Relaxed crystal structures

FeSb2Se4 (C2/m), relaxed in r2SCAN+rVV10:
{"group": "C2/m", "cell": {"a": 12.899, "b": 3.946, "c": 15.373, "beta": 114.63}, "sites": [["Fe", "2a", 0, 0, 0], ["Fe", "2d", 0, 0.5, 0.5], ["Sb", "4i", 0.147, 0, 0.3767], ["Sb", "4i", 0.223, 0, 0.8657], ["Se", "4i", 0.1516, 0, 0.55], ["Se", "4i", 0.1542, 0, 0.1697], ["Se", "4i", 0.3866, 0, 0.0401], ["Se", "4i", 0.4867, 0, 0.3262]]}

Fe2SbSe4Br (I4/m), relaxed in r2SCAN+rVV10:
{"group": "I4/m", "cell": {"a": 8.497, "c": 5.584}, "sites": [["Fe", "4d", 0, 0.5, 0.25], ["Sb", "2a", 0, 0, 0], ["Br", "2b", 0, 0, 0.5], ["Se", "8h", 0.1209, 0.3132, 0]]}

Fe2SbSe4Cl (C2/c), relaxed in r2SCAN+rVV10:
{"group": "C2/c", "cell": {"a": 11.855, "b": 5.647, "c": 11.848, "beta": 89.99}, "sites": [["Fe", "8f", 0.2506, 0, 0.0007], ["Sb", "4e", 0, 0.2257, 0.25], ["Se", "8f", 0.0936, 0.2479, 0.4724], ["Se", "8f", 0.2222, 0.2516, 0.1565], ["Cl", "4e", 0, 0.6481, 0.25]]}

Cs2FeSbSe4 (P-1), relaxed in r2SCAN+rVV10:
{"group": "P-1", "cell": {"a": 7.269, "b": 7.542, "c": 12.919, "alpha": 57.5, "beta": 80.73, "gamma": 68.52}, "sites": [["Cs", "2i", 0.7564, 0.6332, 0.8672], ["Cs", "2i", 0.5654, 0.6327, 0.2831], ["Fe", "2i", 0.9622, 0.9557, 0.1251], ["Sb", "2i", 0.9174, 0.8648, 0.4251], ["Se", "2i", 0.2343, 1.0392, 0.0056], ["Se", "2i", 0.7854, 0.207, 0.1972], ["Se", "2i", 0.066, 0.6096, 0.3151], ["Se", "2i", 0.2473, 0.8963, 0.4417]]}

K2FeSbSe4 (P-1), relaxed in r2SCAN+rVV10:
{"group": "P-1", "cell": {"a": 6.683, "b": 7.271, "c": 12.632, "alpha": 56.76, "beta": 81.43, "gamma": 67.57}, "sites": [["K", "2i", 0.799, 0.633, 0.8556], ["K", "2i", 0.559, 0.6241, 0.282], ["Fe", "2i", 0.9374, 0.9706, 0.1199], ["Sb", "2i", 0.8929, 0.8697, 0.426], ["Se", "2i", 0.234, 0.0694, 0.0111], ["Se", "2i", 0.7339, 0.2391, 0.1853], ["Se", "2i", 0.0623, 0.5992, 0.3164], ["Se", "2i", 0.265, 0.885, 0.4389]]}

Cs2FeSbSe5 (C2/m), relaxed in r2SCAN+rVV10:
{"group": "C2/m", "cell": {"a": 13.116, "b": 7.525, "c": 13.517, "beta": 108.08}, "sites": [["Cs", "4i", 0.2257, 0, 0.8581], ["Cs", "4i", 0.5799, 0, 0.3561], ["Fe", "4i", 0.0794, 0, 0.097], ["Sb", "4i", 0.2663, 0, 0.3203], ["Se", "4g", 0, 0.2487, 0], ["Se", "4i", 0.2739, 0, 0.1328], ["Se", "4i", 0.0633, 0, 0.2727], ["Se", "8j", 0.3477, 0.2754, 0.3997]]}
